Relaxed structures from a DFT study of C on In's site at the P core of the 30° Shockley partial in InP (F-43m)

They can include metastable forms and reference structures, such as a clean host or a free molecule. Learned potentials proposed many of the starting structures, and made any amorphous part.

The defect in the dipole's cell (CIn287P288, charge +1), relaxed in r2SCAN:
576
Lattice="22.3452 -20.4671 0.9988 21.172 20.4671 -0.9253 0 0 16.707" pbc="T T T"
P 12.993 9.791 -0.405
In 27.553 7.215 -0.254
P 27.521 9.774 -0.254
In 15.429 10.628 -0.274
In 29.918 10.643 -0.338
P 17.895 6.379 -0.227
P 25.146 6.366 -0.194
In 20.315 7.221 -0.191
P 20.283 9.777 -0.205
In 22.699 10.626 -0.201
P 15.464 13.19 -0.248
P 22.698 13.184 -0.161
In 17.89 14.04 -0.171
In 25.104 14.037 -0.196
In 25.219 3.809 -0.134
P 17.964 16.599 -0.077
P 25.129 16.595 -0.112
In 20.387 17.471 -0.054
In 15.858 0.44 0.033
In 22.941 0.397 0.022
P 13.52 -0.479 0.141
In 27.952 -3.045 0.232
In 13.545 -3.034 0.295
P 30.529 -7.226 0.392
P 32.975 -3.737 0.369
In 11.176 -6.567 0.487
In 32.954 -6.315 0.485
P 11.224 -4.051 0.498
P 8.737 -7.28 0.624
In 6.344 -2.999 0.742
In 35.419 -2.917 0.846
P 6.389 -0.432 0.876
In 4.056 0.481 0.997
P 42.962 -0.434 1.102
In 40.568 0.429 1.164
P 4.402 3.023 1.243
P 35.625 -0.382 1.271
In 6.858 3.838 1.304
P 6.916 6.395 1.425
In 35.939 3.896 1.516
P 9.973 -0.634 1.636
P 36 6.451 1.554
In 9.357 7.206 1.618
P 11.889 2.924 1.72
P 33.533 3.135 1.689
In 31.152 7.285 1.703
P 31.147 9.833 1.732
In 11.786 10.674 1.668
In 14.302 3.826 1.844
P 14.241 6.383 1.765
P 28.768 6.38 1.827
P 16.648 9.782 1.826
In 26.316 10.626 1.841
P 24.169 -10.464 1.913
In 28.826 3.817 1.888
P 21.526 6.368 1.904
In 16.67 7.223 1.852
In 23.939 7.218 1.894
P 23.906 9.776 1.885
In 19.072 10.629 1.882
P 19.091 13.188 1.921
P 26.305 13.185 1.878
In 21.506 14.044 1.937
P 31.264 -0.452 1.98
P 19.188 2.956 1.951
P 26.427 2.951 1.956
In 21.599 3.811 1.967
P 21.566 16.604 2.03
In 23.976 17.473 2.003
P 24.172 -0.478 2.103
In 12.243 0.412 2.145
In 19.355 0.404 2.128
In 26.571 0.395 2.07
In 21.933 -16.626 2.246
In 24.352 -13.109 2.226
P 21.959 -3.964 2.215
P 16.947 -0.431 2.184
P 19.529 -17.474 2.298
P 21.998 -14.06 2.344
In 19.766 -9.768 2.333
In 26.747 -9.775 2.308
In 22.023 -6.548 2.297
In 17.099 -2.982 2.299
In 24.338 -3.029 2.261
In 33.511 0.666 2.329
In 17.231 -13.178 2.388
P 17.33 -10.625 2.383
P 19.58 -7.237 2.351
P 26.851 -7.24 2.393
In 14.75 -6.403 2.449
P 14.707 -3.848 2.41
P 29.222 -3.843 2.354
In 31.648 -2.949 2.391
In 29.285 -6.392 2.459
In 9.96 -3.1 2.481
P 31.711 -10.685 2.565
In 12.395 -9.821 2.567
P 12.359 -7.27 2.611
P 34.16 -7.218 2.601
In 7.532 -6.43 2.721
In 36.597 -6.397 2.827
P 7.556 -3.876 2.783
In 7.821 0.437 2.807
P 36.656 -3.837 2.917
In 39.105 -3.007 3.017
P 2.973 -0.429 3.102
P 39.372 -0.456 3.235
In 0.586 0.443 3.161
In 36.98 0.374 3.348
P 8.128 2.94 3.379
P 37.098 2.959 3.572
In 10.589 3.729 3.747
P 10.575 6.314 3.732
In 34.791 7.273 3.659
In 32.387 3.991 3.805
P 32.36 6.521 3.793
In 12.996 7.213 3.836
P 12.992 9.787 3.777
In 29.936 10.658 3.832
In 27.561 7.233 3.916
P 27.533 9.791 3.919
In 15.424 10.634 3.905
P 15.452 13.198 3.929
P 15.526 2.969 3.97
P 30.042 2.971 3.964
In 17.959 3.806 4.024
In 25.22 3.813 4.035
P 17.889 6.365 3.953
P 25.156 6.371 3.978
In 20.309 7.217 3.988
P 20.285 9.776 3.973
In 22.702 10.631 3.978
P 22.715 13.193 4.015
In 17.879 14.04 4.011
In 25.124 14.055 3.981
In 30.126 0.392 4.108
P 22.818 2.952 4.06
P 17.943 16.599 4.113
P 25.189 16.621 4.063
In 20.364 17.466 4.127
P 20.596 -0.494 4.187
P 27.735 -0.451 4.198
In 15.661 0.424 4.235
In 22.978 0.399 4.182
P 23.127 -17.459 4.334
In 25.522 -16.534 4.301
In 23.19 -9.772 4.325
In 20.746 -3.058 4.308
In 18.315 -16.632 4.4
P 25.571 -13.945 4.355
In 20.788 -13.222 4.441
P 27.984 -10.622 4.443
P 23.221 -7.237 4.44
P 18.325 -3.85 4.373
P 25.567 -3.843 4.378
In 27.988 -2.989 4.422
P 13.22 -0.434 4.371
P 18.386 -14.068 4.474
In 28.023 -13.182 4.48
P 20.816 -10.662 4.467
In 16.071 -9.803 4.493
P 15.983 -7.253 4.513
In 18.378 -6.397 4.456
In 25.638 -6.388 4.474
P 32.984 -3.731 4.54
In 13.475 -2.985 4.479
P 13.656 -10.65 4.607
In 30.451 -9.79 4.598
P 30.521 -7.221 4.566
In 11.115 -6.359 4.673
In 32.949 -6.313 4.658
P 11.058 -3.766 4.692
P 8.734 -7.253 4.799
In 6.428 -2.982 4.912
In 35.455 -2.971 5.018
P 6.722 -0.416 5.001
In 4.279 0.471 5.128
In 33.595 0.654 5.129
P 42.884 -0.438 5.29
In 40.491 0.424 5.372
P 4.415 3.042 5.382
P 35.841 -0.473 5.481
In 6.866 3.839 5.454
P 6.901 6.405 5.569
In 35.953 3.893 5.678
P 35.981 6.443 5.741
In 9.341 7.218 5.779
In 11.759 10.675 5.832
P 11.834 2.891 5.929
P 33.566 3.104 5.863
P 14.222 6.36 5.949
In 31.15 7.3 5.899
P 31.153 9.845 5.909
In 14.271 3.795 6.033
In 28.82 3.834 6.03
P 28.766 6.394 6
In 16.656 7.209 6.028
P 16.639 9.772 6.002
In 26.32 10.62 6.019
P 19.2 2.949 6.119
P 26.423 2.971 6.131
In 21.608 3.811 6.141
P 21.532 6.367 6.078
In 23.944 7.216 6.067
P 23.91 9.774 6.061
In 19.066 10.622 6.058
P 19.093 13.183 6.093
P 26.301 13.177 6.06
In 21.508 14.046 6.108
P 31.472 -0.38 6.182
P 21.576 16.609 6.194
In 23.985 17.496 6.158
P 16.973 -0.444 6.277
P 24.153 -0.447 6.301
In 19.377 0.394 6.251
In 26.543 0.418 6.272
In 21.915 -16.618 6.431
P 21.935 -3.849 6.444
P 19.51 -17.483 6.477
P 21.999 -14.059 6.516
In 24.4 -13.171 6.5
P 24.414 -10.615 6.467
P 19.586 -7.239 6.544
In 21.993 -6.396 6.529
P 14.717 -3.862 6.533
P 29.262 -3.811 6.53
In 17.108 -2.993 6.451
In 24.344 -2.992 6.453
In 17.207 -13.194 6.577
P 17.217 -10.639 6.61
In 19.616 -9.79 6.564
In 26.842 -9.791 6.579
P 26.867 -7.233 6.564
In 14.763 -6.417 6.604
In 29.291 -6.37 6.638
In 31.686 -2.903 6.57
In 12.1 0.405 6.567
P 31.675 -10.675 6.716
In 12.406 -9.826 6.691
P 12.367 -7.277 6.698
P 34.151 -7.219 6.775
In 7.528 -6.444 6.909
In 9.925 -3.097 6.921
In 36.59 -6.405 7.017
P 7.524 -3.893 7.001
P 36.642 -3.848 7.126
In 39.083 -2.998 7.207
P 3.012 -0.401 7.191
In 7.675 0.464 7.233
In 0.609 0.439 7.279
P 39.309 -0.445 7.461
In 36.917 0.449 7.605
P 8.069 2.989 7.577
P 9.925 -0.62 7.744
P 37.097 3.005 7.763
In 34.765 7.279 7.842
In 10.547 3.755 7.94
P 10.549 6.336 7.906
In 32.368 3.904 7.955
P 32.358 6.458 7.963
In 12.979 7.22 8.01
P 12.967 9.793 7.95
In 29.933 10.644 8.016
P 15.558 2.97 8.141
P 30.002 3.004 8.13
P 17.898 6.371 8.125
In 27.56 7.221 8.1
P 20.285 9.776 8.147
P 27.533 9.779 8.099
In 15.41 10.625 8.08
P 15.458 13.188 8.106
In 30.183 0.457 8.212
P 22.818 2.965 8.245
In 17.979 3.816 8.194
In 25.225 3.819 8.219
P 25.152 6.374 8.159
In 20.317 7.219 8.161
In 22.7 10.625 8.152
P 22.699 13.184 8.192
In 17.886 14.038 8.183
In 25.105 14.039 8.156
P 25.128 16.598 8.239
P 27.788 -0.431 8.344
P 17.962 16.598 8.278
In 20.386 17.469 8.299
P 20.543 -0.442 8.391
In 15.863 0.437 8.386
In 22.946 0.413 8.376
P 23.134 -17.469 8.502
In 25.546 -16.585 8.495
In 20.708 -2.989 8.521
P 13.523 -0.483 8.493
In 18.325 -16.625 8.583
P 25.607 -14.022 8.596
In 20.793 -13.213 8.61
P 20.827 -10.653 8.639
In 23.232 -9.794 8.634
P 23.225 -7.242 8.612
In 18.363 -6.388 8.629
In 25.64 -6.384 8.637
P 18.301 -3.835 8.559
P 25.583 -3.833 8.552
In 13.555 -3.039 8.648
In 28.003 -2.972 8.588
P 18.392 -14.064 8.654
In 28.042 -13.207 8.666
P 28.053 -10.642 8.691
In 15.994 -9.796 8.706
P 15.961 -7.241 8.701
P 30.524 -7.225 8.745
P 32.975 -3.74 8.723
P 13.588 -10.63 8.802
In 30.488 -9.797 8.804
In 11.184 -6.569 8.84
In 32.946 -6.318 8.837
P 11.23 -4.05 8.849
P 8.743 -7.279 8.976
In 6.342 -2.99 9.095
In 35.417 -2.928 9.204
P 6.383 -0.42 9.23
In 4.051 0.507 9.357
P 42.964 -0.437 9.456
In 40.566 0.419 9.521
P 35.619 -0.396 9.635
P 4.38 3.056 9.616
In 6.841 3.853 9.664
P 6.888 6.413 9.787
In 35.927 3.884 9.874
P 35.973 6.436 9.914
P 9.972 -0.634 9.987
P 33.523 3.127 10.046
In 9.336 7.215 9.976
In 11.755 10.673 10.027
P 11.887 2.924 10.066
P 14.237 6.382 10.112
In 31.159 7.289 10.062
P 31.159 9.837 10.093
In 14.301 3.825 10.193
In 28.833 3.828 10.245
P 28.773 6.389 10.184
In 16.668 7.219 10.201
In 23.942 7.22 10.248
P 16.644 9.779 10.174
P 23.911 9.778 10.238
In 19.069 10.627 10.233
In 26.321 10.626 10.193
P 26.307 13.185 10.229
P 31.264 -0.453 10.334
P 19.191 2.955 10.31
P 26.433 2.971 10.313
In 21.601 3.814 10.324
P 21.529 6.369 10.258
P 19.089 13.186 10.273
In 21.505 14.043 10.29
In 26.58 0.418 10.425
P 21.565 16.603 10.383
In 23.975 17.473 10.354
P 16.95 -0.432 10.539
P 24.18 -0.442 10.463
In 12.243 0.412 10.494
In 19.358 0.402 10.496
In 21.929 -16.621 10.602
P 21.938 -3.846 10.617
In 24.348 -2.989 10.621
P 19.527 -17.486 10.652
P 22.004 -14.062 10.686
In 24.407 -13.185 10.708
In 19.614 -9.791 10.72
P 19.589 -7.24 10.711
P 26.858 -7.245 10.734
In 21.996 -6.395 10.686
P 29.235 -3.835 10.709
In 17.108 -2.983 10.654
In 31.656 -2.948 10.749
In 33.508 0.66 10.689
In 17.2 -13.197 10.75
P 17.216 -10.642 10.784
P 24.411 -10.627 10.803
In 26.837 -9.801 10.786
In 14.759 -6.409 10.806
In 29.279 -6.388 10.812
P 14.716 -3.852 10.765
In 9.963 -3.101 10.832
P 31.668 -10.676 10.937
In 12.41 -9.82 10.938
P 12.365 -7.269 10.967
P 34.153 -7.22 10.955
In 7.534 -6.431 11.071
P 7.558 -3.877 11.13
In 36.592 -6.402 11.183
In 7.822 0.439 11.158
P 36.654 -3.841 11.276
In 39.103 -3.01 11.373
P 2.973 -0.43 11.454
In 0.586 0.441 11.517
P 39.371 -0.459 11.594
In 36.979 0.372 11.705
P 8.13 2.941 11.725
P 37.099 2.958 11.927
In 34.793 7.274 12.027
In 10.591 3.73 12.096
P 10.576 6.314 12.078
P 12.991 9.786 12.124
In 32.388 3.99 12.164
P 32.362 6.521 12.155
In 12.996 7.213 12.185
In 29.938 10.658 12.189
P 15.526 2.968 12.32
P 30.043 2.97 12.321
P 17.888 6.366 12.303
P 25.156 6.373 12.335
In 20.309 7.217 12.34
In 27.561 7.234 12.274
P 20.285 9.776 12.323
P 27.534 9.792 12.275
In 15.423 10.632 12.253
In 22.702 10.63 12.329
P 15.452 13.196 12.282
In 25.124 14.052 12.332
P 22.817 2.955 12.42
In 17.957 3.807 12.379
In 25.22 3.815 12.394
P 22.715 13.192 12.367
In 17.879 14.038 12.364
P 25.19 16.618 12.414
In 22.976 0.402 12.546
In 30.125 0.391 12.462
P 17.943 16.597 12.467
In 20.363 17.465 12.48
P 20.594 -0.486 12.573
P 27.734 -0.451 12.552
In 15.66 0.424 12.588
P 23.127 -17.462 12.691
In 18.315 -16.633 12.747
In 25.524 -16.544 12.723
P 18.325 -3.846 12.74
P 25.567 -3.843 12.73
In 20.743 -3.049 12.729
P 13.22 -0.435 12.721
P 18.387 -14.068 12.827
In 20.788 -13.222 12.771
P 20.813 -10.662 12.81
P 23.223 -7.241 12.785
In 18.379 -6.394 12.797
In 25.639 -6.39 12.804
In 13.475 -2.986 12.828
In 27.988 -2.99 12.77
P 25.571 -13.957 12.857
In 28.021 -13.188 12.872
P 27.974 -10.627 12.944
In 16.076 -9.801 12.918
In 23.188 -9.776 12.937
P 15.986 -7.252 12.881
P 30.521 -7.225 12.922
P 32.986 -3.73 12.9
P 13.66 -10.649 12.996
In 30.445 -9.794 13.015
In 11.115 -6.359 13.028
In 32.948 -6.314 13.014
P 11.058 -3.767 13.043
P 8.734 -7.254 13.152
In 6.432 -2.992 13.262
In 35.457 -2.966 13.377
P 6.734 -0.429 13.352
In 4.289 0.44 13.486
In 33.597 0.657 13.489
P 42.881 -0.439 13.644
In 40.492 0.432 13.727
P 35.845 -0.465 13.844
P 4.441 3.001 13.757
In 6.885 3.822 13.815
P 6.929 6.385 13.932
In 35.965 3.903 14.036
P 36.008 6.456 14.102
In 9.363 7.207 14.14
P 33.577 3.109 14.221
In 11.784 10.675 14.191
P 11.838 2.888 14.276
P 14.226 6.359 14.297
In 31.146 7.296 14.259
P 16.643 9.773 14.35
P 31.146 9.842 14.27
In 14.273 3.794 14.384
In 28.814 3.823 14.388
P 21.529 6.367 14.433
P 28.763 6.385 14.357
In 16.658 7.211 14.379
In 23.941 7.216 14.422
P 23.905 9.773 14.414
In 19.069 10.622 14.409
In 26.315 10.62 14.371
P 19.093 13.182 14.446
P 26.299 13.176 14.413
P 31.468 -0.382 14.538
P 19.195 2.957 14.48
P 26.417 2.953 14.487
In 21.605 3.812 14.498
In 21.508 14.044 14.461
P 21.574 16.606 14.547
In 23.984 17.482 14.511
P 16.968 -0.44 14.634
In 19.369 0.405 14.621
In 26.531 0.397 14.628
P 24.143 -0.481 14.659
P 19.513 -17.47 14.83
In 21.92 -16.622 14.785
P 21.952 -3.962 14.842
In 17.098 -2.99 14.809
In 24.33 -3.032 14.811
P 21.994 -14.054 14.857
In 17.238 -13.176 14.938
P 19.577 -7.236 14.904
P 26.865 -7.231 14.905
In 22.019 -6.548 14.915
P 14.708 -3.857 14.89
P 29.252 -3.819 14.883
In 31.68 -2.904 14.927
In 12.101 0.404 14.917
In 24.348 -13.099 14.978
P 17.332 -10.623 15.012
In 19.766 -9.768 14.951
In 14.757 -6.41 14.961
In 29.299 -6.375 14.992
P 31.709 -10.685 15.089
In 12.397 -9.826 15.062
In 26.753 -9.767 15.059
P 12.362 -7.277 15.055
P 34.156 -7.219 15.13
In 7.526 -6.448 15.261
In 9.925 -3.1 15.273
P 24.175 -10.453 15.354
In 36.594 -6.404 15.371
P 7.525 -3.899 15.354
P 36.645 -3.846 15.481
P 3.008 -0.418 15.543
In 39.084 -2.995 15.561
In 0.609 0.433 15.631
In 7.679 0.451 15.586
P 39.315 -0.441 15.814
P 8.088 2.971 15.932
In 36.934 0.477 15.957
P 9.929 -0.625 16.099
P 37.137 3.043 16.116
In 34.771 7.28 16.196
In 10.561 3.746 16.295
In 32.361 3.893 16.309
P 10.571 6.325 16.261
P 32.362 6.452 16.317
In 12.995 7.218 16.364
P 15.555 2.973 16.495
P 29.994 2.978 16.484
In 17.972 3.825 16.55
In 30.155 0.424 16.567
P 22.813 2.951 16.598
P 20.543 -0.471 16.743
P 27.758 -0.489 16.698
In 25.556 -16.617 16.846
P 23.137 -17.473 16.854
In 18.371 -16.559 16.937
P 25.64 -14.052 16.948
P 25.52 -3.963 16.904
P 18.295 -3.834 16.913
In 20.715 -3.025 16.873
P 18.49 -13.97 17.007
In 28.071 -13.227 17.021
In 20.925 -13.108 16.963
P 28.087 -10.663 17.046
P 21.349 -10.459 16.986
C 23.225 -9.795 16.984
P 23.222 -7.805 16.973
In 25.585 -6.546 16.99
In 18.35 -6.384 16.983
In 16.025 -9.797 17.061
P 15.954 -7.241 17.055
P 13.611 -10.629 17.157
In 30.52 -9.795 17.162
